Relaxed structures: P-3m1 Ta2C(0001) on Pnma NiSi(001)

10 cells of Ta2C(0001) on 5 of NiSi(001), with [14-50] along [120]; the film is strained by +2.2% and −0.2% in the plane and −0.5% along its normal. The learned potential PET-MAD placed the film on the substrate, for up to three pairs of terminations. DFT then relaxed up to 6 Å on each side of the interface, with the rest of the substrate held and the rest of the film rigid, and the same atoms of each slab alone.

The interface (30 C, 50 Ni, 50 Si and 60 Ta atoms), relaxed in r2SCAN+rVV10:
190
Lattice="-6.657 5.109 0 -3.3285 -10.218 0 0 0 40.32" pbc="T T F"
Si -4.159 -9.282 6.858
Si -7.488 -4.173 6.858
Si -4.159 -4.173 6.858
Si -7.488 0.936 6.858
Si -4.159 0.936 6.858
Ni -5.825 -7.796 7.274
Ni -9.154 -2.687 7.274
Ni -5.825 -2.687 7.274
Ni -2.497 -2.687 7.274
Ni -5.825 2.421 7.274
Ni -9.153 -5.196 7.937
Ni -5.824 -5.196 7.937
Ni -2.496 -5.196 7.937
Ni -5.824 -0.087 7.937
Ni -2.496 -0.087 7.937
Si -7.489 -6.755 8.412
Si -4.161 -6.755 8.412
Si -7.489 -1.646 8.412
Si -4.161 -1.646 8.412
Si -0.832 -1.646 8.412
Si -9.153 -3.497 9.429
Si -5.825 -3.497 9.429
Si -2.496 -3.497 9.429
Si -5.825 1.612 9.429
Si -2.496 1.612 9.429
Ni -7.49 -5.085 9.984
Ni -4.161 -5.085 9.984
Ni -7.49 0.024 9.984
Ni -4.161 0.024 9.984
Ni -0.833 0.024 9.984
Ni -4.161 -7.619 10.645
Ni -7.489 -2.51 10.645
Ni -4.161 -2.51 10.645
Ni -0.832 -2.51 10.645
Ni -4.161 2.599 10.645
Si -5.824 -6.025 11.242
Si -2.496 -6.025 11.242
Si -5.824 -0.916 11.242
Si -2.496 -0.916 11.242
Si -5.824 4.193 11.242
Si -4.161 -9.304 12.156
Si -7.489 -4.195 12.156
Si -4.161 -4.195 12.156
Si -7.489 0.914 12.156
Si -4.161 0.914 12.156
Ni -5.825 -7.705 12.745
Ni -9.153 -2.595 12.745
Ni -5.825 -2.595 12.745
Ni -2.496 -2.595 12.745
Ni -5.825 2.513 12.745
Ni -9.153 -5.15 13.427
Ni -5.825 -5.15 13.427
Ni -2.496 -5.15 13.427
Ni -5.825 -0.041 13.427
Ni -2.496 -0.041 13.427
Si -7.489 -6.749 14.016
Si -4.161 -6.749 14.016
Si -7.489 -1.64 14.016
Si -4.161 -1.64 14.016
Si -0.832 -1.64 14.016
Si -5.877 -3.469 14.925
Si -5.739 1.621 14.922
Si -2.499 1.639 14.915
Si -9.216 -3.463 14.958
Si -2.46 -3.478 14.965
Ni -4.214 -5.046 15.526
Ni -7.413 0.039 15.507
Ni -4.064 -0.01 15.54
Ni -7.545 -5.05 15.554
Ni -0.87 0.038 15.615
Ni -4.27 -7.603 16.215
Ni -4.183 -2.562 16.177
Ni -7.533 -2.458 16.154
Ni -7.366 2.551 16.168
Ni -4.12 2.572 16.219
Si -2.493 -5.89 16.71
Si -5.746 -0.994 16.796
Si -5.908 -6.004 16.871
Si -2.439 -1.106 16.868
Si -5.842 4.212 16.882
Si -4.207 -4.282 17.737
Si -7.505 -4.018 17.692
Si -7.264 0.739 17.717
Si -4.121 0.83 17.714
Si -4.346 -9.162 17.94
Ni -2.662 -7.502 18.143
Ni -5.754 2.408 18.25
Ni -5.687 -2.628 18.367
Ni -1.636 -2.583 18.475
Ni -6.168 -7.649 18.555
Ni -2.412 -5.061 18.982
Ni -5.995 -5.026 19.046
Ni -5.615 -0.167 19.035
Ni -2.704 -0.293 19.07
Si -4.301 -6.457 19.248
Ni -9.044 -4.392 19.231
Si -3.622 -2.424 19.264
Si -7.51 -1.694 19.255
Si -7.868 -6.349 19.425
Si -0.448 -0.971 19.378
Ta -2.986 -7.43 21.2
Ta -3.804 -4.365 21.228
Ta -6.762 -3.362 21.216
Ta -5.145 1.789 21.152
Ta -6.044 -6.43 21.301
Ta -1.524 -2.289 21.255
Ta -4.489 -1.226 21.295
Ta -7.423 -0.195 21.328
Ta -2.029 0.812 21.276
Ta -9.099 -5.386 21.498
C -4.288 -6.057 22.529
C -2.038 -4 22.515
C -5.003 -2.977 22.485
C -7.954 -1.945 22.54
C -2.671 -0.907 22.498
C -5.664 0.117 22.537
C -3.336 2.096 22.476
C -3.654 -9.092 22.575
C -7.278 -5.042 22.553
C -6.346 3.105 22.558
Ta -4.862 -7.749 23.75
Ta -2.553 -5.711 23.744
Ta -5.537 -4.682 23.749
Ta -3.239 -2.644 23.731
Ta -6.205 -1.623 23.743
Ta -3.882 0.438 23.732
Ta -8.529 -3.657 23.774
Ta -0.91 -0.619 23.79
Ta -6.897 1.438 23.756
Ta -4.524 3.44 23.765
Ta -3.087 -7.438 26.191
Ta -6.083 -6.416 26.191
Ta -9.078 -5.395 26.191
Ta -3.753 -4.373 26.191
Ta -6.748 -3.351 26.191
Ta -1.423 -2.329 26.191
Ta -4.418 -1.307 26.191
Ta -7.414 -0.286 26.191
Ta -2.088 0.736 26.191
Ta -5.084 1.758 26.191
C -3.642 -9.142 27.432
C -4.308 -6.077 27.432
C -7.303 -5.055 27.432
C -1.978 -4.033 27.432
C -4.973 -3.011 27.432
C -7.969 -1.99 27.432
C -2.643 -0.968 27.432
C -5.639 0.054 27.432
C -3.309 2.098 27.432
C -6.305 3.119 27.432
Ta -4.864 -7.779 28.672
Ta -2.534 -5.736 28.672
Ta -5.529 -4.714 28.672
Ta -8.525 -3.692 28.672
Ta -3.199 -2.67 28.672
Ta -6.195 -1.648 28.672
Ta -0.869 -0.627 28.672
Ta -3.865 0.395 28.672
Ta -6.861 1.417 28.672
Ta -4.531 3.461 28.672
Ta -3.091 -7.453 31.086
Ta -6.087 -6.431 31.086
Ta -9.082 -5.409 31.086
Ta -3.757 -4.387 31.086
Ta -6.753 -3.365 31.086
Ta -1.427 -2.344 31.086
Ta -4.423 -1.322 31.086
Ta -7.418 -0.3 31.086
Ta -2.093 0.722 31.086
Ta -5.088 1.743 31.086
C -3.646 -9.159 32.309
C -4.312 -6.093 32.309
C -7.307 -5.072 32.309
C -1.982 -4.05 32.309
C -4.977 -3.028 32.309
C -7.973 -2.006 32.309
C -2.647 -0.984 32.309
C -5.643 0.037 32.309
C -3.313 2.081 32.309
C -6.309 3.103 32.309
Ta -4.865 -7.794 33.557
Ta -2.535 -5.75 33.557
Ta -5.531 -4.728 33.557
Ta -8.527 -3.707 33.557
Ta -3.201 -2.685 33.557
Ta -6.197 -1.663 33.557
Ta -0.871 -0.641 33.557
Ta -3.867 0.381 33.557
Ta -6.862 1.402 33.557
Ta -4.532 3.446 33.557

The strained slab of P-3m1 Ta2C(0001) alone (30 C and 60 Ta atoms), relaxed in r2SCAN+rVV10:
90
Lattice="-6.657 5.109 0 -3.3285 -10.218 0 0 0 25.6" pbc="T T F"
Ta -3.102 -7.352 6.666
Ta -6.098 -6.33 6.666
Ta -9.093 -5.309 6.666
Ta -3.768 -4.287 6.666
Ta -6.763 -3.265 6.666
Ta -1.438 -2.243 6.666
Ta -4.433 -1.221 6.666
Ta -7.429 -0.2 6.666
Ta -2.103 0.822 6.666
Ta -5.099 1.844 6.666
C -3.652 -9.061 7.871
C -4.317 -5.995 7.871
C -7.313 -4.974 7.871
C -1.987 -3.952 7.871
C -4.983 -2.93 7.871
C -7.979 -1.908 7.871
C -2.653 -0.886 7.871
C -5.649 0.135 7.871
C -3.319 2.179 7.871
C -6.314 3.201 7.871
Ta -4.868 -7.702 9.107
Ta -7.864 -6.68 9.107
Ta -2.538 -5.658 9.107
Ta -5.534 -4.636 9.107
Ta -8.529 -3.614 9.107
Ta -3.204 -2.593 9.107
Ta -6.199 -1.571 9.107
Ta -0.874 -0.549 9.107
Ta -3.869 0.473 9.107
Ta -6.865 1.495 9.107
Ta -3.093 -7.396 11.561
Ta -6.089 -6.374 11.561
Ta -9.084 -5.352 11.561
Ta -3.759 -4.33 11.561
Ta -6.754 -3.309 11.561
Ta -1.429 -2.287 11.561
Ta -4.424 -1.265 11.561
Ta -7.42 -0.243 11.561
Ta -2.094 0.779 11.561
Ta -5.09 1.8 11.561
C -3.648 -9.1 12.801
C -4.314 -6.034 12.801
C -7.309 -5.012 12.801
C -1.984 -3.991 12.801
C -4.979 -2.969 12.801
C -7.975 -1.947 12.801
C -2.649 -0.925 12.801
C -5.645 0.097 12.801
C -3.315 2.14 12.801
C -6.311 3.162 12.801
Ta -4.87 -7.737 14.041
Ta -7.865 -6.715 14.041
Ta -2.54 -5.693 14.041
Ta -5.535 -4.671 14.041
Ta -8.531 -3.649 14.041
Ta -3.205 -2.628 14.041
Ta -6.201 -1.606 14.041
Ta -0.875 -0.584 14.041
Ta -3.871 0.438 14.041
Ta -6.867 1.459 14.041
Ta -3.097 -7.41 16.456
Ta -6.093 -6.388 16.456
Ta -9.088 -5.367 16.456
Ta -3.763 -4.345 16.456
Ta -6.759 -3.323 16.456
Ta -1.433 -2.301 16.456
Ta -4.428 -1.279 16.456
Ta -7.424 -0.258 16.456
Ta -2.099 0.764 16.456
Ta -5.094 1.786 16.456
C -3.652 -9.116 17.679
C -4.317 -6.051 17.679
C -7.313 -5.029 17.679
C -1.988 -4.007 17.679
C -4.983 -2.986 17.679
C -7.979 -1.964 17.679
C -2.653 -0.942 17.679
C -5.649 0.08 17.679
C -3.319 2.123 17.679
C -6.315 3.145 17.679
Ta -4.871 -7.751 18.926
Ta -7.867 -6.73 18.926
Ta -2.541 -5.708 18.926
Ta -5.537 -4.686 18.926
Ta -8.533 -3.664 18.926
Ta -3.207 -2.642 18.926
Ta -6.203 -1.621 18.926
Ta -0.877 -0.599 18.926
Ta -3.873 0.423 18.926
Ta -6.868 1.445 18.926
